Relaxed point defects in Cu2ZnSnTe2Se2 (C2)

Each is one defect in a periodic cell, named by the atoms that it adds and removes. Nearby atoms may have rearranged, and its site needn't be the most stable one. Unless it was free, the lattice is the bulk crystal's, which may come from another functional.

One interstitial H atom (Cu12HSe12Sn6Te12Zn6, charge +1), loosely relaxed in r2SCAN+rVV10:
49
Lattice="-3.9505 8.8227 -5.2636 3.9505 8.8227 5.2636 5.2267 0 -10.509" pbc="T T T"
Se 2.035 7.304 -13.818
Cu 2.632 5.891 -11.983
Cu 2.714 11.758 -11.913
Te 0.723 10.372 -11.089
Zn 5.18 8.95 -10.489
Zn 5.217 14.818 -10.491
Te 3.089 7.424 -10.006
Te 3.122 13.315 -9.962
Cu 1.194 8.87 -9.09
Se -0.572 7.309 -8.586
Se 5.978 10.248 -8.57
Se 5.755 4.155 -8.522
Sn 3.747 5.827 -7.855
Sn 3.892 11.637 -7.889
Sn 3.889 17.499 -7.884
Se 1.759 4.329 -7.211
Se 1.822 10.224 -7.22
Cu 0.023 11.746 -6.766
Cu 0.022 5.918 -6.73
Cu 6.545 8.845 -6.729
Te 4.669 7.412 -5.791
Te -1.87 10.344 -5.808
Te 4.687 13.284 -5.806
Zn 2.582 3.051 -5.254
Zn 2.575 8.94 -5.253
Zn 2.62 14.824 -5.27
Te 0.574 13.219 -4.758
Te 0.501 7.407 -4.718
Te 7.018 10.318 -4.705
Cu 5.143 5.901 -3.801
Cu -1.412 8.829 -3.813
Cu 5.115 11.767 -3.809
Se 3.379 4.349 -3.317
Se 3.363 10.215 -3.293
Sn 1.286 5.724 -2.655
Sn 1.299 11.623 -2.6
Sn 1.313 17.537 -2.645
Se -0.82 4.358 -1.987
Se -0.786 10.216 -1.963
Se 5.759 7.284 -1.945
Cu 3.992 8.826 -1.443
Te 2.027 7.428 -0.578
Te 2.065 13.312 -0.547
Zn -0.085 2.927 -0.158
Te 4.451 10.354 0.538
Cu 3.034 6.188 1.349
Cu 2.532 11.779 1.426
H 1.464 5.283 1.463
Se 3.163 7.354 3.362

One interstitial H atom (Cu12HSe12Sn6Te12Zn6, charge -1), loosely relaxed in r2SCAN+rVV10:
49
Lattice="-3.9505 8.8227 -5.2636 3.9505 8.8227 5.2636 5.2267 0 -10.509" pbc="T T T"
Se 2.046 7.299 -13.809
Cu 2.652 11.795 -11.951
Cu 2.663 5.922 -11.938
Te 0.768 10.334 -11.023
Zn 5.215 3.072 -10.489
Zn 5.154 14.898 -10.55
Te 3.349 7.454 -10.003
Te 3.11 13.321 -9.962
H 1.118 6.02 -9.202
Cu 1.414 8.85 -9.075
Se -0.021 6.903 -8.723
Se 6.033 10.273 -8.562
Se 5.993 4.375 -8.535
Sn 3.887 11.586 -7.945
Sn 3.933 17.528 -7.867
Sn 3.931 5.778 -7.841
Se 1.769 10.262 -7.19
Se 1.909 4.286 -7.125
Cu 6.517 8.922 -6.668
Cu -0.035 11.792 -6.662
Cu 0.128 5.813 -6.574
Te 4.7 13.215 -5.877
Te 4.629 7.466 -5.754
Te -1.965 10.359 -5.818
Zn 2.608 14.757 -5.313
Zn 2.606 2.979 -5.162
Zn 2.541 8.976 -5.225
Te 0.473 7.451 -4.673
Te 7.069 10.387 -4.661
Te 0.493 13.344 -4.691
Cu 5.15 5.932 -3.778
Cu -1.452 8.903 -3.801
Cu 5.159 11.815 -3.768
Se 3.39 4.373 -3.276
Se 3.369 10.275 -3.283
Sn 1.305 5.776 -2.611
Sn 1.303 11.695 -2.615
Sn 1.432 17.289 -2.649
Se -0.783 4.388 -1.931
Se 5.786 7.335 -1.924
Se -0.762 10.274 -1.94
Cu 4.057 8.941 -1.401
Te 2.187 7.424 -0.549
Te 2.034 13.36 -0.523
Zn 0.16 8.991 -0.043
Te 4.458 10.374 0.659
Cu 2.529 5.953 1.523
Cu 2.547 11.847 1.461
Se 3.046 7.388 3.36

One interstitial H atom (Cu12HSe12Sn6Te12Zn6, charge -3), relaxed in r2SCAN+rVV10:
49
Lattice="-3.9505 8.8227 -5.2636 3.9505 8.8227 5.2636 5.2267 0 -10.509" pbc="T T T"
Se 2.047 7.334 -13.86
Cu 2.705 6.053 -11.94
Cu 2.839 11.841 -11.849
Te 0.842 10.395 -11.124
Zn 5.204 14.729 -10.478
Zn 4.91 3.333 -10.316
Te 3.216 7.64 -9.991
Te 3.236 13.201 -9.751
H 3.573 4.446 -9.664
Cu 1.171 8.896 -9.077
Se 6.425 10.125 -8.707
Se -0.549 7.279 -8.626
Se 6.254 4.392 -8.458
Sn 3.901 5.565 -8.221
Sn 3.911 17.556 -7.926
Sn -2.554 8.746 -7.816
Sn 4.045 11.274 -7.647
Se 1.808 4.356 -7.148
Se 1.47 10.204 -7.135
Cu 6.612 8.745 -6.782
Cu 0.05 5.95 -6.72
Cu -0.205 11.818 -6.681
Te 4.634 7.333 -5.981
Te -2.149 10.511 -5.72
Te 4.756 13.428 -5.74
Zn 2.591 8.909 -5.412
Zn 2.728 3.088 -5.284
Zn 2.662 14.836 -5.333
Te 0.593 13.316 -4.769
Te 0.489 7.464 -4.723
Te 6.945 10.302 -4.747
Cu 5.203 5.917 -3.931
Cu -1.437 8.919 -3.872
Cu 5.1 11.817 -3.764
Se 3.375 10.186 -3.363
Se 3.433 4.388 -3.321
Sn 1.323 5.78 -2.671
Sn 1.357 11.649 -2.691
Se -0.803 4.451 -1.996
Se 5.79 7.302 -2.015
Se -0.701 10.25 -1.987
Cu 4.037 8.857 -1.455
Te 2.132 7.398 -0.567
Te 2.125 13.288 -0.578
Zn 0.134 9.022 -0.018
Te 4.668 10.347 0.534
Cu 2.773 11.833 1.401
Cu 2.724 5.964 1.476
Se 3.282 7.286 3.364

One interstitial H atom (Cu12HSe12Sn6Te12Zn6, charge -2, atomic moments summing to 0.7 μB), loosely relaxed in r2SCAN+rVV10:
49
Lattice="-3.9505 8.8227 -5.2636 3.9505 8.8227 5.2636 5.2267 0 -10.509" pbc="T T T"
Se 2.026 7.291 -13.829
Cu 2.666 5.935 -11.949
Cu 2.614 11.787 -11.94
Te 0.715 10.351 -11.002
Zn 5.131 14.889 -10.549
Te 3.356 7.477 -10.031
Te 3.087 13.319 -9.955
H 1.135 6.002 -9.182
Cu 1.411 8.845 -9.085
Se -0.005 6.894 -8.721
Se 6.034 10.276 -8.559
Se 6.051 4.365 -8.54
Sn 3.914 5.74 -7.856
Sn 3.888 11.587 -7.945
Sn 3.937 17.551 -7.871
Se 1.774 10.259 -7.192
Se 1.832 4.252 -7.1
Cu 6.52 8.931 -6.656
Cu -0.015 11.81 -6.657
Cu 0.105 5.822 -6.553
Te 4.721 13.212 -5.882
Te 4.637 7.465 -5.756
Te -1.936 10.35 -5.831
Zn 2.632 14.758 -5.326
Zn 2.543 2.973 -5.157
Zn 2.58 8.973 -5.228
Te 0.485 7.475 -4.673
Te 7.117 10.417 -4.676
Te 0.521 13.383 -4.706
Cu 5.138 5.94 -3.77
Cu -1.463 8.896 -3.791
Cu 5.185 11.81 -3.774
Se 3.373 4.37 -3.285
Se 3.445 10.233 -3.321
Sn 1.434 17.276 -2.65
Sn 1.308 5.795 -2.612
Sn 1.298 11.639 -2.618
Se -0.768 4.397 -1.921
Se 5.807 7.335 -1.917
Se -0.847 10.23 -1.9
Cu 4.071 8.937 -1.412
Te 2.184 7.445 -0.554
Te 2.005 13.387 -0.505
Zn 0.041 3.091 0.022
Zn 0.15 9.002 -0.05
Te 4.42 10.35 0.68
Cu 2.543 5.968 1.51
Cu 2.536 11.867 1.468
Se 3.043 7.393 3.362

One interstitial H atom (Cu12HSe12Sn6Te12Zn6, atomic moments summing to 0.7 μB), loosely relaxed in r2SCAN+rVV10:
49
Lattice="-3.9505 8.8227 -5.2636 3.9505 8.8227 5.2636 5.2267 0 -10.509" pbc="T T T"
Se 2.013 7.313 -13.834
Cu 2.645 5.928 -11.978
Cu 2.759 11.72 -11.884
Te 0.702 10.411 -11.087
Zn 5.173 8.927 -10.482
Zn 5.159 14.819 -10.486
Te 3.081 7.466 -10.006
Te 3.076 13.312 -9.947
Cu 1.178 8.892 -9.098
Se 5.947 4.004 -8.597
Se -0.556 7.306 -8.596
Se 5.976 10.249 -8.572
Sn 3.792 5.73 -7.858
Sn 3.891 11.635 -7.884
Sn 3.889 17.529 -7.883
Se 1.645 4.315 -7.169
Se 1.815 10.231 -7.215
Cu 0.019 11.754 -6.762
Cu -0.035 5.94 -6.712
Cu 6.525 8.858 -6.711
Te 4.634 7.463 -5.755
Te -1.868 10.319 -5.839
Te 4.725 13.28 -5.808
Zn 2.544 3.069 -5.275
Zn 2.661 14.815 -5.278
Zn 2.568 8.947 -5.24
Te 0.615 13.229 -4.768
Te 0.486 7.416 -4.708
Te 7.036 10.355 -4.707
Cu 5.117 5.931 -3.792
Cu -1.425 8.841 -3.813
Cu 5.112 11.773 -3.791
Se 3.368 4.35 -3.319
Se 3.347 10.226 -3.297
Sn 1.289 5.732 -2.653
Sn 1.304 17.5 -2.654
Sn 1.299 11.639 -2.592
Se -0.821 4.374 -1.997
Se -0.75 10.191 -1.954
Se 5.775 7.295 -1.927
Cu 3.994 8.843 -1.451
Te 2.045 7.428 -0.577
Te 2.012 13.335 -0.528
Zn -0.057 2.928 -0.189
Te 4.441 10.345 0.553
Cu 3.062 6.186 1.345
H 1.548 5.208 1.416
Cu 2.524 11.785 1.422
Se 3.123 7.351 3.361

One interstitial S atom (Cu12SSe12Sn6Te12Zn6, charge -2), loosely relaxed in r2SCAN+rVV10:
49
Lattice="-3.9505 8.8227 -5.2636 3.9505 8.8227 5.2636 5.2267 0 -10.509" pbc="T T T"
Se 2.025 7.343 -13.834
Cu 2.632 5.925 -11.982
Cu 2.702 11.872 -12.036
Te 0.757 10.461 -11.177
Zn 5.02 15.105 -10.583
Te 3.283 7.478 -10.071
Te 3.134 13.373 -10.016
Cu 1.41 8.978 -9.243
Se -0.196 7.314 -8.793
Se 6.098 4.353 -8.679
Se 5.883 10.232 -8.581
Sn 3.972 5.735 -7.987
Sn 3.868 11.716 -7.927
Sn 3.89 17.545 -7.91
Se 1.795 10.289 -7.285
Se 1.817 4.454 -7.218
Cu -0.099 5.967 -6.751
Cu -0.023 11.779 -6.728
Cu 6.235 8.963 -6.631
Te -1.912 10.261 -5.906
Te 4.464 7.386 -5.782
Te 4.706 13.295 -5.815
Zn 2.516 3.007 -5.325
Zn 2.443 8.957 -5.314
Zn 2.665 14.884 -5.278
Te 0.55 13.358 -4.815
Te 0.392 7.444 -4.697
Te 7.031 10.405 -4.694
Cu 5.104 5.882 -3.826
Cu -1.456 8.962 -3.778
Cu 5.124 11.819 -3.746
Se 3.341 4.306 -3.365
Se 3.345 10.22 -3.435
Sn 1.284 5.744 -2.691
Sn 1.431 11.835 -2.57
Sn 1.309 17.012 -2.563
Se 5.778 7.3 -1.993
Se -0.7 10.375 -1.986
Se -0.777 4.364 -1.856
Cu 4.012 8.879 -1.573
S 1.52 14.666 -1.487
Te 2.125 7.429 -0.648
Te 2.942 12.558 -0.276
Zn 0.078 8.996 -0.141
Zn 0.037 2.966 0.012
Te 4.544 10.122 0.627
Cu 2.594 5.974 1.397
Cu 2.727 11.361 1.982
Se 2.673 7.433 3.292

One interstitial S atom (Cu12SSe12Sn6Te12Zn6), relaxed in r2SCAN+rVV10:
49
Lattice="-3.9505 8.8227 -5.2636 3.9505 8.8227 5.2636 5.2267 0 -10.509" pbc="T T T"
Se 2.08 7.272 -13.815
Cu 2.772 5.902 -11.973
Cu 2.702 11.737 -11.941
Te 0.758 10.361 -11.075
Te 3.173 13.281 -9.975
Te 3.249 7.383 -9.949
Cu 1.575 9.061 -9.068
Se 5.846 4.288 -8.49
Se -0.136 7.524 -8.502
Se 6.041 10.266 -8.53
Sn 3.985 11.7 -7.87
Sn 3.98 17.549 -7.933
Sn 3.822 5.722 -7.803
Se 1.766 4.332 -7.122
Se 1.921 10.339 -7.121
Cu -0.079 11.631 -6.861
Cu 0.077 5.978 -6.683
Cu 6.538 8.901 -6.633
Te -1.96 10.197 -5.886
Te 4.669 7.412 -5.767
Te 4.819 13.296 -5.777
Zn 3.068 15.144 -5.356
Zn 2.593 2.99 -5.228
Zn 2.618 8.938 -5.21
Te 0.53 7.433 -4.657
Te 7.052 10.407 -4.671
Te -0.056 12.889 -4.634
S 1.438 14.653 -3.906
Cu 5.221 5.882 -3.806
Cu -1.407 8.851 -3.789
Cu 5.126 11.797 -3.728
Se 3.419 4.35 -3.339
Se 3.377 10.231 -3.261
Sn 1.342 17.19 -2.771
Sn 1.347 5.748 -2.618
Sn 1.224 11.513 -2.543
Se -0.723 4.336 -1.978
Se 5.874 7.321 -1.994
Se -0.815 10.1 -1.835
Cu 4.071 8.823 -1.436
Te 2.106 13.304 -0.574
Te 2.185 7.343 -0.502
Zn 0.008 3.007 -0.033
Zn 0.005 14.818 -0.007
Zn 0.118 8.873 0.082
Te 4.497 10.273 0.6
Cu 2.594 11.79 1.409
Cu 2.274 5.936 1.633
Se 3.032 7.329 3.411

One interstitial S atom (Cu12SSe12Sn6Te12Zn6, charge -1, atomic moments summing to 0.7 μB), loosely relaxed in r2SCAN+rVV10:
49
Lattice="-3.9505 8.8227 -5.2636 3.9505 8.8227 5.2636 5.2267 0 -10.509" pbc="T T T"
Se 1.989 7.417 -13.807
Cu 2.699 5.989 -12.01
Cu 2.679 11.864 -11.934
Te 0.749 10.42 -11.024
Zn 5.194 8.854 -10.53
Zn 5.149 14.872 -10.411
Te 3.168 7.33 -9.905
Te 3.09 13.323 -9.89
S 3.738 2.943 -9.063
Cu 1.276 8.855 -9.087
Se 5.99 10.257 -8.657
Se 6.461 4.522 -8.536
Se -0.529 7.357 -8.51
Sn 3.926 5.331 -8
Sn -2.6 8.78 -7.873
Sn 3.926 11.642 -7.856
Cu 6.461 8.488 -7.169
Se 1.875 10.206 -7.187
Se 1.555 4.429 -7.025
Cu 0.117 11.772 -6.717
Cu -0.106 6.031 -6.566
Te 4.607 7.225 -5.894
Te -1.854 10.43 -5.775
Te 4.802 13.309 -5.812
Zn 2.573 3.109 -5.249
Zn 2.687 8.93 -5.208
Zn 2.742 14.82 -5.18
Te 6.345 9.665 -4.904
Te 0.695 13.26 -4.732
Te 0.515 7.53 -4.628
Cu -1.428 8.931 -3.755
Cu 5.339 11.838 -3.755
Cu 5.142 5.949 -3.722
Se 3.388 4.368 -3.274
Se 3.396 10.339 -3.281
Sn 1.322 5.792 -2.633
Sn 7.746 8.784 -2.632
Sn 1.267 11.645 -2.543
Se -0.756 4.409 -1.97
Se -0.824 10.253 -1.87
Se 5.795 7.243 -1.816
Cu 4.051 8.876 -1.496
Te 2.134 7.464 -0.581
Te 1.974 13.356 -0.463
Zn 0.226 3.349 0.016
Te 4.475 10.362 0.552
Cu 2.899 6.046 1.373
Cu 2.589 11.801 1.459
Se 3.283 7.316 3.32

One interstitial Ag atom (AgCu12Se12Sn6Te12Zn6, charge -1), loosely relaxed in r2SCAN+rVV10:
49
Lattice="-3.9505 8.8227 -5.2636 3.9505 8.8227 5.2636 5.2267 0 -10.509" pbc="T T T"
Se 1.983 7.244 -13.904
Se 3.82 9.857 -12.178
Cu 2.727 6.002 -11.997
Cu 2.483 11.806 -11.915
Te 0.544 10.408 -10.987
Zn 5.253 8.972 -10.454
Te 3.091 13.294 -9.959
Te 3.159 7.437 -9.938
Cu 1.241 8.883 -9.061
Se 6.064 4.407 -8.531
Se -0.545 7.369 -8.549
Se 6.004 10.286 -8.514
Sn 3.925 5.773 -7.883
Sn 3.904 11.663 -7.88
Sn 3.951 17.578 -7.902
Se 1.834 4.394 -7.159
Se 1.843 10.264 -7.188
Cu -0.046 5.875 -6.678
Cu 6.628 8.878 -6.673
Cu 0.099 11.844 -6.7
Te 4.772 13.366 -5.855
Te 4.724 7.427 -5.806
Te -1.801 10.402 -5.769
Zn 2.637 14.945 -5.322
Zn 2.47 3.107 -5.176
Zn 2.685 8.979 -5.228
Te 0.555 13.413 -4.751
Te 0.533 7.463 -4.729
Te 7.22 10.42 -4.743
Cu 5.162 5.93 -3.795
Cu -1.431 8.806 -3.796
Cu 5.339 11.83 -3.812
Se 3.563 10.239 -3.352
Ag 3.024 13.029 -3.359
Se 3.366 4.407 -3.287
Sn 0.868 11.106 -2.708
Sn 1.313 5.842 -2.621
Sn 1.307 17.582 -2.594
Se 5.816 7.359 -1.985
Se -0.744 4.426 -1.941
Cu 4.068 8.903 -1.452
Te 2.103 7.51 -0.552
Te 1.94 13.164 -0.63
Zn -0.026 14.767 -0.071
Zn 0.098 3.147 0
Te 4.379 10.388 0.597
Cu 2.582 5.984 1.45
Cu 2.512 11.874 1.488
Se 3.175 7.35 3.317

One interstitial Ag atom (AgCu12Se12Sn6Te12Zn6, atomic moments summing to 0.7 μB), loosely relaxed in r2SCAN+rVV10:
49
Lattice="-3.9505 8.8227 -5.2636 3.9505 8.8227 5.2636 5.2267 0 -10.509" pbc="T T T"
Se 1.99 7.27 -13.864
Cu 2.734 5.991 -11.991
Cu 2.515 11.82 -11.933
Te 0.628 10.375 -11.016
Zn 5.18 8.913 -10.454
Zn 5.194 14.794 -10.543
Te 3.1 13.3 -9.96
Te 3.115 7.393 -9.909
Cu 1.251 8.894 -9.042
Se 6.035 4.393 -8.553
Se -0.561 7.386 -8.565
Se 5.992 10.268 -8.556
Sn 3.941 5.76 -7.867
Sn 3.9 11.642 -7.887
Sn 3.917 17.554 -7.89
Se 1.867 4.379 -7.155
Se 1.829 10.268 -7.177
Cu 0.027 5.924 -6.689
Cu 6.607 8.872 -6.71
Cu 0.079 11.838 -6.688
Te 4.749 13.365 -5.871
Te 4.711 7.434 -5.8
Te -1.833 10.398 -5.784
Zn 2.596 14.953 -5.332
Zn 2.535 3.071 -5.172
Zn 2.64 8.955 -5.241
Te 0.516 7.454 -4.705
Te 7.165 10.381 -4.737
Te 0.51 13.338 -4.683
Cu 5.151 5.914 -3.809
Cu -1.452 8.817 -3.815
Cu 5.311 11.821 -3.82
Ag 3.106 13.169 -3.395
Se 3.373 4.392 -3.28
Se 3.509 10.23 -3.344
Sn 1.3 5.803 -2.622
Sn 1.048 11.295 -2.587
Sn 1.281 17.571 -2.599
Se 5.76 7.343 -1.987
Se -0.767 4.396 -1.946
Se -1.179 10.04 -1.798
Cu 4.008 8.887 -1.449
Te 2.068 7.473 -0.554
Te 2.01 13.247 -0.578
Zn 0.045 3.107 -0.004
Te 4.415 10.373 0.577
Cu 2.556 5.975 1.453
Cu 2.537 11.833 1.474
Se 3.16 7.334 3.324

One interstitial Ag atom (AgCu32Se32Sn16Te32Zn16, charge +1), relaxed in r2SCAN+rVV10:
129
Lattice="15.741 0 -5.2363 5.2267 11.7637 -10.509 -5.2267 11.7637 10.509" pbc="T T T"
Sn 19.667 11.648 -13.147
Se 17.613 10.211 -12.454
Cu 15.872 11.672 -11.811
Te 13.857 10.327 -11.035
Zn 11.785 11.867 -10.476
Zn 18.355 14.826 -10.53
Te 16.267 7.433 -9.961
Te 9.69 10.36 -9.955
Te 16.269 13.329 -9.929
Cu 14.363 8.84 -9.03
Cu 7.781 11.77 -9.034
Cu 14.34 14.719 -9.006
Se 12.572 7.3 -8.58
Se 6 10.224 -8.554
Se 12.568 13.163 -8.53
Sn 17.054 5.779 -7.883
Sn 10.493 8.697 -7.886
Sn 17.053 11.631 -7.883
Sn 10.485 14.578 -7.884
Sn 17.053 17.511 -7.884
Se 15.003 4.349 -7.21
Se 8.398 7.307 -7.203
Se 14.964 10.257 -7.185
Se 8.398 13.189 -7.193
Se 14.973 16.128 -7.163
Cu 13.377 6.017 -6.752
Cu 6.624 8.839 -6.7
Cu 13.179 11.774 -6.673
Cu 6.608 14.706 -6.696
Cu 13.178 17.64 -6.678
Te 11.37 4.554 -5.903
Te 4.693 7.417 -5.809
Te 11.259 10.337 -5.784
Te 4.686 13.276 -5.803
Te 11.259 16.212 -5.783
Zn 9.181 6.035 -5.251
Zn 15.745 8.939 -5.26
Zn 9.182 11.881 -5.25
Zn 9.184 17.751 -5.252
Ag 9.167 2.973 -5.229
Zn 15.727 3.05 -5.232
Zn 2.619 8.942 -5.24
Te 13.607 1.563 -4.701
Te 13.648 7.452 -4.681
Te 7.082 10.373 -4.707
Te 13.658 13.316 -4.689
Te 7.085 16.25 -4.711
Te 13.671 19.173 -4.69
Te 6.966 4.596 -4.611
Cu 11.615 2.951 -3.85
Cu 11.713 8.841 -3.769
Cu 5.163 11.78 -3.792
Cu 11.734 14.713 -3.773
Cu 5.166 17.65 -3.793
Cu 11.743 20.567 -3.792
Cu 4.974 6.015 -3.72
Se 3.356 4.323 -3.274
Se 9.959 7.271 -3.275
Se 3.394 10.228 -3.29
Se 9.962 13.159 -3.285
Se 3.385 16.103 -3.325
Se 9.966 19.034 -3.288
Se 9.917 1.316 -3.164
Sn 14.423 5.737 -2.633
Sn 7.872 8.694 -2.644
Sn 7.881 14.577 -2.645
Sn 7.89 20.455 -2.646
Sn 7.802 2.818 -2.534
Se 12.323 4.345 -1.975
Se 5.794 19.079 -1.962
Se 5.732 1.398 -1.912
Se 5.784 7.327 -1.9
Se 12.361 10.25 -1.927
Se 5.791 13.194 -1.946
Se 12.363 16.126 -1.926
Cu 4.001 14.719 -1.471
Cu 3.969 2.938 -1.414
Cu 10.569 5.879 -1.421
Cu 3.98 8.834 -1.435
Cu 10.564 11.759 -1.438
Cu 10.578 17.645 -1.433
Cu 4.006 20.588 -1.44
Te 2.078 13.297 -0.567
Te 2.054 1.505 -0.529
Te 8.648 4.475 -0.489
Te 2.074 7.398 -0.531
Te 8.655 10.32 -0.54
Te 8.654 16.218 -0.541
Te 2.089 19.152 -0.549
Zn 6.557 6.002 0.039
Zn 6.586 11.866 -0.028
Zn 0.013 14.826 0.023
Zn 6.585 17.766 -0.035
Zn 0.013 20.691 -0.004
Te 4.489 10.365 0.543
Te 11.067 13.299 0.543
Te 4.461 16.284 0.496
Te 4.462 4.491 0.557
Te 11.03 7.425 0.561
Cu 2.472 11.678 1.336
Cu 9.15 14.702 1.447
Cu 2.538 5.888 1.471
Cu 9.112 8.83 1.479
Cu 2.546 17.653 1.463
Se 7.406 13.127 1.942
Se 0.769 4.334 1.959
Se 7.341 7.285 1.99
Se 0.747 10.184 1.971
Se 0.808 16.083 1.999
Sn 5.343 14.582 2.494
Sn 5.252 8.689 2.624
Sn -1.3 11.648 2.617
Sn 11.828 11.634 2.628
Sn -1.284 17.499 2.614
Se 3.231 13.113 3.193
Se 3.166 7.302 3.318
Se 9.747 10.237 3.324
Cu 1.372 8.802 3.827
Cu 7.97 11.762 3.826
Cu 1.507 14.706 3.875
Te -0.551 7.378 4.705
Te 6.055 10.324 4.724
Te -0.485 13.293 4.71
Zn -2.611 8.93 5.248
Zn -2.583 14.809 5.238
Zn 3.957 11.8 5.262
Te 1.834 10.364 5.8
Cu -0.081 11.773 6.718
Se -1.839 10.213 7.216

One interstitial Na atom (Cu12NaSe12Sn6Te12Zn6, charge -1), loosely relaxed in r2SCAN+rVV10:
49
Lattice="-3.9505 8.8227 -5.2636 3.9505 8.8227 5.2636 5.2267 0 -10.509" pbc="T T T"
Se 2.009 7.242 -13.89
Se 3.856 9.932 -12.209
Cu 2.72 5.949 -12.007
Cu 2.456 11.824 -11.909
Te 0.543 10.386 -10.987
Zn 5.226 8.951 -10.477
Te 3.141 7.416 -9.966
Te 3.102 13.293 -9.955
Cu 1.202 8.822 -9.073
Se -0.56 7.26 -8.565
Se 6.06 4.394 -8.546
Se 6.013 10.252 -8.535
Sn 3.927 5.761 -7.903
Sn 3.907 11.616 -7.904
Sn 3.969 17.559 -7.897
Se 1.828 4.378 -7.19
Se 1.846 10.22 -7.216
Cu 6.647 8.819 -6.718
Cu 0.126 11.825 -6.732
Cu 0.052 5.945 -6.547
Te 4.757 13.323 -5.874
Te 4.726 7.41 -5.825
Te -1.756 10.355 -5.82
Zn 2.583 14.888 -5.411
Zn 2.456 3.085 -5.194
Zn 2.731 9.007 -5.226
Te 7.31 10.353 -4.797
Te 0.58 7.523 -4.665
Te 0.565 13.328 -4.734
Cu 5.499 11.784 -3.869
Cu 5.153 5.913 -3.811
Cu -1.439 8.827 -3.795
Se 3.663 10.278 -3.404
Se 3.364 4.384 -3.309
Na 3.178 13.089 -3.292
Sn 1.328 5.827 -2.606
Sn 0.97 11.113 -2.617
Sn 1.319 17.52 -2.615
Se 5.797 7.367 -2.019
Se -0.724 4.396 -1.932
Cu 4.041 8.924 -1.494
Te 2.11 7.51 -0.554
Te 2.003 13.225 -0.573
Zn 0.165 3.114 -0.018
Zn -0.013 14.76 -0.049
Te 4.379 10.354 0.595
Cu 2.604 5.935 1.405
Cu 2.522 11.852 1.496
Se 3.189 7.285 3.291

One interstitial Na atom (Cu32NaSe32Sn16Te32Zn16, charge +1), relaxed in r2SCAN+rVV10:
129
Lattice="15.741 0 -5.2363 5.2267 11.7637 -10.509 -5.2267 11.7637 10.509" pbc="T T T"
Se 17.569 10.265 -12.441
Cu 15.793 11.813 -11.967
Te 13.876 10.372 -11.062
Zn 18.354 8.951 -10.5
Zn 11.781 11.843 -10.45
Te 16.258 7.444 -9.966
Te 9.674 10.365 -9.957
Te 16.262 13.322 -9.95
Cu 14.357 8.867 -9.054
Cu 7.772 11.781 -9.034
Cu 14.346 14.715 -9.015
Se 12.588 7.308 -8.57
Se 5.996 10.232 -8.557
Se 12.568 13.167 -8.531
Sn 10.508 8.711 -7.905
Sn 3.924 11.638 -7.889
Sn 10.485 14.587 -7.89
Se 8.361 7.356 -7.268
Se 14.99 4.376 -7.202
Se 14.969 10.259 -7.189
Se 8.403 13.192 -7.193
Se 14.961 16.133 -7.172
Cu 13.236 5.934 -6.724
Cu 6.582 8.857 -6.693
Cu 13.182 11.773 -6.678
Cu 6.623 14.718 -6.69
Cu 13.174 17.655 -6.679
Te 11.307 4.472 -5.886
Te 4.687 7.405 -5.796
Te 11.259 10.342 -5.784
Te 4.704 13.286 -5.798
Te 11.254 16.226 -5.783
Zn 9.195 6.11 -5.411
Zn 9.184 11.889 -5.246
Zn 2.628 14.799 -5.228
Zn 9.182 17.772 -5.247
Zn 15.735 20.699 -5.239
Te 13.731 1.487 -4.754
Te 7.099 4.48 -4.682
Te 13.654 7.449 -4.714
Te 7.086 10.38 -4.709
Te 13.641 13.318 -4.694
Te 7.087 16.263 -4.707
Te 13.637 19.205 -4.698
Cu 11.938 2.912 -3.836
Cu 5.173 5.896 -3.797
Cu 11.745 8.844 -3.781
Cu 5.167 11.78 -3.789
Cu 11.727 14.724 -3.777
Cu 5.172 17.664 -3.787
Cu 11.726 20.613 -3.779
Se 9.952 1.472 -3.292
Se 3.393 4.35 -3.304
Na 9.859 4.452 -3.303
Se 9.96 7.299 -3.289
Se 3.394 10.23 -3.3
Se 9.959 13.169 -3.287
Se 3.404 16.11 -3.296
Se 9.956 19.059 -3.287
Sn 1.323 5.782 -2.658
Sn 7.686 2.679 -2.558
Sn 7.85 8.705 -2.632
Sn 1.315 11.644 -2.647
Sn 14.444 11.644 -2.633
Sn 7.877 14.585 -2.643
Sn 1.315 17.504 -2.634
Sn 14.437 17.526 -2.635
Sn 7.874 20.473 -2.642
Se 5.633 1.341 -1.881
Se 12.405 4.377 -1.918
Se 5.777 7.305 -1.94
Se 12.358 10.254 -1.932
Se 5.792 13.193 -1.944
Se 12.352 16.139 -1.934
Se 5.79 19.081 -1.943
Cu 3.937 2.973 -1.425
Cu 3.999 8.838 -1.442
Cu 10.569 11.774 -1.437
Cu 4.005 14.711 -1.443
Cu 10.565 17.66 -1.439
Cu 3.999 20.59 -1.442
Cu 10.644 5.97 -1.286
Te 2.074 19.166 -0.551
Te 2.058 1.505 -0.536
Te 8.611 4.44 -0.519
Te 2.082 7.409 -0.538
Te 8.652 10.342 -0.537
Te 2.082 13.288 -0.542
Te 8.647 16.23 -0.541
Zn 0.026 3.095 -0.012
Zn 6.551 6.02 0.02
Zn 0.014 8.958 -0.008
Zn 6.573 11.878 -0.007
Zn 0.001 14.816 0.003
Zn 13.127 14.829 0.007
Zn 6.575 17.767 -0.007
Te 4.472 10.385 0.542
Te 11.031 13.319 0.547
Te 4.472 16.266 0.536
Te 4.465 4.501 0.553
Te 11.035 7.481 0.636
Cu 2.536 17.645 1.433
Cu 2.553 5.911 1.471
Cu 9.073 8.858 1.485
Cu 2.552 11.783 1.464
Cu 9.122 14.728 1.463
Se 7.359 13.165 1.949
Se 0.792 4.346 1.964
Se 7.33 7.289 1.982
Se 0.785 10.229 1.961
Se 0.777 16.103 1.964
Sn -1.257 5.8 2.593
Sn 5.249 8.713 2.618
Sn 11.82 11.646 2.618
Sn 5.253 14.55 2.57
Se 3.172 7.319 3.321
Se 9.744 10.246 3.322
Se 3.167 13.196 3.317
Cu 1.393 8.848 3.823
Cu 7.935 11.741 3.777
Cu 1.387 14.72 3.825
Te -0.525 7.414 4.725
Te 6.022 10.35 4.724
Te -0.539 13.287 4.709
Zn -2.601 8.947 5.24
Zn 3.963 11.903 5.268
Te 1.863 10.399 5.806
Cu -0.094 11.757 6.698
Se -1.85 10.211 7.214
